Relaxed crystal structures

BeBP2 (I-42d), relaxed in r2SCAN:
{"group": "I-42d", "cell": {"a": 4.804, "c": 9.228}, "sites": [["Be", "4a", 0, 0, 0], ["B", "4b", 0, 0, 0.5], ["P", "8d", 0.2776, 0.25, 0.125]]}

BeP3 (I-42d), relaxed in r2SCAN:
{"group": "I-42d", "cell": {"a": 5.028, "c": 10.196}, "sites": [["Be", "4a", 0, 0, 0], ["P", "4b", 0, 0, 0.5], ["P", "8d", 0.2281, 0.25, 0.125]]}

BeAlP2 (I-42d), relaxed in r2SCAN:
{"group": "I-42d", "cell": {"a": 5.064, "c": 11.059}, "sites": [["Be", "4a", 0, 0, 0], ["Al", "4b", 0, 0, 0.5], ["P", "8d", 0.2161, 0.25, 0.125]]}
